Relaxed surfaces of RuTaO5 (Pbam)

Miller indices refer to the conventional cell with roughly a = 6.2 Å, b = 7.2 Å, c = 7.7 Å. A slab's termination, or an adsorbate's site, needn't be the most stable one. Unless it was free, the lattice is the bulk crystal's, which may come from another functional.

A (021) slab (80 O, 16 Ru and 16 Ta atoms, net moment 0.6 μB), relaxed in r2SCAN:
112
Lattice="6.1133 0 0 0 16.8069 0 0 0 28.0607" pbc="T T F"
O 1.569 0.526 7.017
O 1.322 8.946 6.991
O 4.507 13.353 7.141
O 2.66 4.647 8.205
O 3.891 8.484 8.354
O 0.575 12.656 8.438
O 5.181 16.731 8.397
Ta 1.029 0.039 8.573
Ta 1.953 8.619 8.556
Ru 4.808 12.731 8.666
O 4.416 2.527 8.823
Ru 4.355 4.246 8.821
O 4.697 10.967 8.765
O 6.053 4.827 8.907
O 1.558 15.103 8.901
O 1.565 6.877 9.028
O 3.071 12.884 9.336
O 2.487 0.872 9.691
O 0.524 9.419 9.725
Ru 1.612 5.137 9.761
Ta 4.423 0.7 9.912
Ta 4.677 9.219 9.886
Ru 1.447 13.451 9.883
O 5.433 13.795 10.1
O 3.693 5.317 10.213
O 0.172 1.222 10.356
O 2.837 9.751 10.416
O 1.717 3.47 10.612
O 4.739 7.669 10.856
O 1.143 11.956 10.988
O 4.39 16.055 10.98
O 0.544 5.868 11.43
Ta 1.722 1.712 11.468
Ta 1.266 10.147 11.533
O 2.449 14.305 11.474
O 3.764 1.862 11.61
O 5.307 10.217 11.67
Ru 4.694 5.98 11.819
Ru 4.434 14.344 11.852
O 1.754 0.031 12.321
O 1.233 8.435 12.344
O 4.769 4.244 12.44
O 2.988 6.34 12.395
O 4.316 12.607 12.421
O 0.005 14.665 12.437
O 0.629 2.439 12.949
Ru 1.345 6.663 13.036
O 2.402 10.802 13.059
Ru 1.671 15.055 13.077
Ta 4.714 2.475 13.243
Ta 4.41 10.847 13.283
O 5.439 6.773 13.419
O 3.679 15.148 13.438
O 4.803 0.755 13.996
O 3.036 2.867 14.03
O 1.297 5.014 13.989
O 6.092 11.307 14.031
O 4.354 9.161 14.072
O 1.746 13.42 14.065
O 2.382 7.401 14.642
O 0.622 15.834 14.622
Ta 1.354 3.327 14.778
Ta 1.657 11.7 14.817
O 5.458 3.372 15.001
Ru 4.402 7.511 15.025
Ru 4.727 15.926 14.984
O 3.685 11.735 15.112
O 1.259 1.567 15.64
O 1.712 9.93 15.621
O 3.062 16.316 15.623
O 4.289 5.739 15.717
O 6.044 7.835 15.666
O 4.81 14.144 15.739
Ru 1.638 8.194 16.242
Ru 1.377 16.637 16.208
O 2.25 3.958 16.391
Ta 4.322 4.027 16.528
O 0.708 12.312 16.45
O 3.601 8.306 16.631
Ta 4.779 12.462 16.592
O 5.505 16.676 16.587
O 4.199 2.218 17.072
O 1.334 14.926 17.08
O 1.682 6.506 17.205
O 4.774 10.704 17.449
O 5.893 4.423 17.645
O 3.228 12.952 17.705
O 0.636 8.857 17.847
O 2.376 0.379 17.961
Ta 1.366 13.474 18.149
Ru 4.504 0.723 18.177
Ta 1.621 4.955 18.174
O 3.581 4.756 18.335
Ru 4.669 9.037 18.299
O 5.543 13.303 18.37
O 0.014 1.29 18.725
O 4.622 7.297 19.033
O 2.997 9.347 19.154
Ru 1.298 9.928 19.239
O 1.36 11.647 19.237
O 4.615 15.879 19.16
O 1.64 3.208 19.295
Ru 1.752 1.443 19.395
Ta 5.01 5.556 19.505
Ta 4.086 14.135 19.488
O 3.632 1.519 19.623
O 0.835 5.69 19.707
O 2.124 14.25 19.664
O 5.717 9.527 19.856
O 1.451 0.821 20.92
O 4.626 13.648 21.044
O 4.378 5.228 21.069

A (021) slab (80 O, 16 Ru and 16 Ta atoms), relaxed in r2SCAN with the first 70 atoms held:
112
Lattice="6.1133 0 0 0 16.8069 0 0 0 31.3401" pbc="T T F"
O 3.717 1.761 11.688
Ru 4.717 5.975 11.715
O 5.453 10.164 11.688
Ru 4.453 14.379 11.715
O 4.806 4.203 12.351
O 3.057 6.3 12.391
O 1.308 8.397 12.43
O 4.364 12.606 12.351
O 0 14.703 12.391
O 1.749 16.8 12.43
O 0.661 2.435 13.093
Ru 1.396 6.624 13.066
O 2.396 10.839 13.093
Ru 1.66 15.028 13.066
Ta 4.732 2.492 13.211
Ta 4.438 10.895 13.211
O 5.476 6.752 13.333
O 3.693 15.156 13.333
O 4.806 0.751 14.009
O 3.057 2.885 14.03
O 4.364 9.155 14.009
O 0 11.289 14.03
O 1.308 5.019 14.052
O 1.749 13.423 14.052
O 2.42 7.422 14.728
O 0.637 15.826 14.728
Ta 1.382 3.279 14.85
Ta 1.675 11.682 14.85
O 5.453 3.336 14.968
Ru 4.453 7.55 14.994
O 3.717 11.739 14.968
Ru 4.717 15.954 14.994
O 4.364 5.778 15.631
O 4.806 14.181 15.631
O 1.308 1.568 15.709
O 0 7.875 15.67
O 1.749 9.972 15.709
O 3.057 16.278 15.67
Ru 1.66 8.199 16.346
Ru 1.396 16.602 16.346
O 2.396 4.01 16.372
O 0.661 12.414 16.372
Ta 4.438 4.067 16.49
Ta 4.732 12.47 16.49
O 3.693 8.327 16.612
O 5.476 16.73 16.612
O 4.364 2.326 17.288
O 0 4.46 17.31
O 1.749 6.594 17.331
O 4.806 10.73 17.288
O 3.057 12.864 17.31
O 1.308 14.998 17.331
O 2.42 0.594 18.007
O 0.637 8.997 18.007
Ta 1.675 4.854 18.129
Ta 1.382 13.257 18.129
O 3.717 4.91 18.247
O 5.453 13.314 18.247
Ru 4.453 0.722 18.274
Ru 4.717 9.125 18.274
O 0 1.046 18.949
O 4.806 7.352 18.91
O 3.057 9.449 18.949
O 4.364 15.756 18.91
O 1.749 3.143 18.989
O 1.308 11.547 18.989
Ru 1.66 1.371 19.625
Ru 1.396 9.774 19.625
O 0.661 5.585 19.652
O 2.396 13.989 19.652
O 4.514 13.087 7.1
O 4.61 10.477 8.615
O 0.504 12.159 8.582
Ru 4.723 12.416 8.6
O 2.921 12.314 9.169
O 1.34 14.735 9.224
O 2.507 1.306 9.716
Ru 1.443 13.17 9.84
O 0.694 9.301 9.857
Ta 4.915 9.264 10.05
O 5.22 13.563 9.985
Ta 4.318 0.942 10.095
O 4.599 7.419 10.311
O 6.098 1.605 10.538
O 4.423 16.089 10.599
O 3.173 9.804 10.813
O 1.111 12.044 11.188
O 2.508 14.298 11.42
O 0.51 5.917 11.489
Ta 1.477 9.99 11.514
Ta 1.609 1.539 11.593
Ta 4.665 5.807 19.747
Ta 4.534 14.162 19.826
O 3.567 1.428 19.852
O 5.564 9.855 19.92
O 4.168 12.108 20.152
O 0.116 14.349 20.527
O 1.366 8.064 20.741
O 3.041 5.74 20.802
O 1.542 16.734 21.029
Ta 1.261 6.403 21.245
Ta 1.858 14.889 21.29
O 2.164 10.589 21.355
Ru 4.5 10.983 21.5
O 3.751 14.851 21.483
O 5.564 6.04 21.625
O 4.397 9.418 22.116
O 5.978 11.838 22.171
Ru 1.667 11.736 22.74
O 1.554 13.676 22.726
O 3.561 11.994 22.758
O 1.458 11.066 24.24

A (010) slab (40 O, 8 Ru and 8 Ta atoms), relaxed in r2SCAN:
56
Lattice="6.1133 0 0 0 7.5752 0 0 0 27.904" pbc="T T F"
O 4.743 1.959 7.378
O 4.743 5.616 7.378
O 0.575 0 7.517
O 0.822 3.788 7.49
Ru 4.863 0 7.814
Ta 5.098 3.788 7.894
O 3.093 0 8.373
O 3.512 3.788 9.1
Ru 1.5 0 9.187
O 1.46 1.866 9.321
Ta 1.615 3.788 9.299
O 1.46 5.709 9.321
O 5.468 0 9.574
O 5.745 3.788 9.718
O 2.355 0 11.083
O 4.268 1.872 11.163
O 2.148 3.788 11.18
Ta 4.25 3.788 11.196
O 4.268 5.703 11.163
Ru 4.344 0 11.412
O 6.019 0 12.132
O 5.866 3.788 12.327
Ru 1.55 0 12.884
O 1.62 1.862 13.111
Ta 1.474 3.788 13.113
O 3.531 3.788 13.088
O 1.62 5.714 13.111
O 3.594 0 13.184
O 0.537 0 14.72
O 4.677 1.862 14.793
O 0.474 3.788 14.816
Ta 4.531 3.788 14.791
O 4.677 5.714 14.793
Ru 4.606 0 15.02
O 2.809 3.788 15.577
O 2.963 0 15.772
Ru 1.287 0 16.492
O 1.212 1.872 16.741
Ta 1.193 3.788 16.708
O 5.205 3.788 16.724
O 1.212 5.703 16.741
O 5.411 0 16.821
O 2.689 3.788 18.186
O 2.411 0 18.33
O 4.516 1.866 18.583
Ta 4.672 3.788 18.604
O 4.516 5.709 18.583
Ru 4.556 0 18.717
O 0.455 3.788 18.804
O 0.037 0 19.531
Ta 2.041 3.788 20.01
Ru 1.807 0 20.09
O 3.632 0 20.387
O 3.878 3.788 20.414
O 1.686 1.959 20.526
O 1.686 5.616 20.526

A (110) slab (60 O, 12 Ru and 12 Ta atoms), relaxed in r2SCAN with the first 32 atoms held:
84
Lattice="7.5752 0 0 0 9.5032 0 0 0 28.6152" pbc="T T F"
O 0 9.075 11.783
O 3.788 9.086 11.804
O 3.788 6.644 12.13
O 0 6.655 12.152
O 1.873 4.677 12.362
Ta 3.788 4.698 12.44
O 5.702 4.677 12.362
Ru 0 4.586 12.554
O 0 2.723 13.127
O 3.788 2.742 13.142
Ru 0 8.19 13.519
O 1.873 7.984 13.575
O 5.702 7.984 13.575
Ta 3.788 8.058 13.61
O 0 0.328 14.308
O 3.788 0.328 14.308
O 0 5.08 14.308
O 3.788 5.08 14.308
Ta 3.788 2.102 15.005
O 1.873 2.176 15.04
O 5.702 2.176 15.04
Ru 0 1.97 15.097
O 0 7.437 15.488
O 3.788 7.417 15.473
Ru 0 5.574 16.061
Ta 3.788 5.461 16.175
O 1.873 5.483 16.253
O 5.702 5.483 16.253
O 0 3.504 16.463
O 3.788 3.516 16.485
O 0 1.085 16.833
O 3.788 1.074 16.811
O 3.788 2.791 7.346
O 1.884 0.632 7.461
O 5.692 0.632 7.461
O 0 2.567 7.842
Ta 3.788 0.889 7.861
Ru 0 0.634 7.994
O 0 8.368 8.559
O 3.788 8.69 8.763
O 1.867 4.017 8.862
O 5.708 4.017 8.862
Ta 3.788 3.878 8.955
Ru 0 4.015 8.958
O 3.788 5.812 9.288
O 3.788 1.668 9.545
O 0 5.834 9.498
O 0 1.017 9.732
Ta 3.788 7.475 10.209
Ru 0 7.472 10.323
O 1.872 7.574 10.359
O 5.704 7.574 10.359
O 0 3.48 10.801
O 3.788 3.544 10.854
Ru 0 1.589 11.454
O 1.893 1.548 11.571
Ta 3.788 1.505 11.571
O 5.683 1.548 11.571
O 1.893 8.611 17.044
O 5.683 8.611 17.044
Ta 3.788 8.655 17.044
Ru 0 8.571 17.161
O 3.788 6.616 17.761
O 0 6.68 17.814
O 1.871 2.585 18.257
O 5.704 2.585 18.257
Ru 0 2.688 18.293
Ta 3.788 2.685 18.406
O 0 9.144 18.883
O 0 4.326 19.117
O 3.788 8.492 19.07
O 3.788 4.348 19.327
Ru 0 6.145 19.657
Ta 3.788 6.282 19.66
O 1.867 6.143 19.754
O 5.708 6.143 19.754
O 3.788 1.47 19.853
O 0 1.792 20.057
Ru 0 0.022 20.621
O 0 7.594 20.772
Ta 3.788 9.271 20.754
O 1.883 0.024 21.154
O 5.692 0.024 21.154
O 3.788 7.369 21.269

A (120) slab (80 O, 16 Ru and 16 Ta atoms, net moment 0.9 μB), relaxed in r2SCAN with the first 46 atoms held:
112
Lattice="7.5752 0 0 0 14.2277 0 0 0 27.4051" pbc="T T F"
Ru 0 11.324 11.934
O 1.873 7.626 11.998
O 5.702 7.626 11.998
Ru 0 4.436 12.069
Ta 3.788 7.672 12.064
O 1.873 11.148 12.056
O 5.702 11.148 12.056
Ta 3.788 11.229 12.064
O 0 13.134 12.139
O 3.788 13.134 12.139
Ta 3.788 0.81 12.215
O 1.873 0.891 12.223
O 5.702 0.891 12.223
Ta 3.788 4.367 12.214
Ru 0 7.603 12.209
Ru 0 0.716 12.344
O 1.873 4.414 12.281
O 5.702 4.414 12.281
O 0 2.614 13.13
O 3.788 2.632 13.147
O 0 6.033 13.363
O 3.788 6.056 13.371
O 0 8.646 13.703
O 3.788 8.646 13.703
O 3.788 11.237 14.034
O 0 11.26 14.042
O 3.788 0.433 14.258
O 0 0.451 14.275
Ru 0 2.349 15.061
O 1.873 12.879 15.124
O 5.702 12.879 15.124
O 1.873 2.174 15.182
O 5.702 2.174 15.182
Ta 3.788 2.255 15.19
Ru 0 9.69 15.196
Ta 3.788 12.925 15.191
O 0 4.159 15.266
O 3.788 4.159 15.266
O 1.873 6.145 15.349
Ta 3.788 6.064 15.341
O 5.702 6.145 15.349
Ta 3.788 9.621 15.341
Ru 0 12.856 15.336
O 1.873 9.667 15.408
O 5.702 9.667 15.408
Ru 0 5.969 15.471
O 3.788 0.651 7.744
O 3.788 11.547 7.753
O 0 0.899 7.871
O 0 4.191 8.302
O 3.788 4.199 8.262
O 3.788 7.983 8.573
O 1.856 6.028 8.721
O 5.719 6.028 8.721
Ta 3.788 13.27 8.718
O 1.75 13.213 8.785
O 5.825 13.213 8.785
O 1.869 2.346 8.927
Ta 3.788 2.345 8.947
O 5.706 2.346 8.927
Ru 0 5.974 8.894
Ta 3.788 6.077 8.889
O 0 7.901 8.896
O 1.844 9.887 8.967
O 5.731 9.887 8.967
Ta 3.788 10.013 8.999
Ru 0 13.636 8.968
Ru 0 2.484 9.053
Ru 0 9.672 9.347
O 0 11.576 10.041
O 3.788 11.709 10.121
O 3.788 0.55 10.19
O 0 0.772 10.244
O 0 3.332 10.645
O 3.788 3.157 10.72
O 0 5.985 10.834
O 3.788 5.985 10.786
O 3.788 9.378 11.011
O 0 9.38 11.194
O 0 7.901 16.315
O 3.788 7.914 16.374
O 0 11.279 16.538
O 3.788 11.25 16.551
O 0 13.925 16.788
O 3.788 13.81 16.871
O 3.788 2.184 17.149
O 0 2.3 17.086
O 0 5.739 17.404
O 3.788 5.682 17.508
Ta 3.788 7.528 18.225
Ru 0 7.594 18.179
Ru 0 0.808 18.267
Ta 3.788 3.612 18.369
O 1.92 3.968 18.438
O 5.655 3.968 18.438
O 1.869 0.643 18.504
O 5.707 0.643 18.504
O 0 9.409 18.504
Ru 0 11.337 18.457
Ta 3.788 11.303 18.463
Ta 3.788 0.47 18.606
Ru 0 3.984 18.613
O 1.901 7.411 18.616
O 5.674 7.411 18.616
O 1.89 11.302 18.564
O 5.685 11.302 18.564
O 3.788 9.404 18.783
O 0 12.968 19.151
O 0 2.293 19.45
O 3.788 13.013 19.467
O 3.788 2.252 19.639
O 0 5.055 19.958
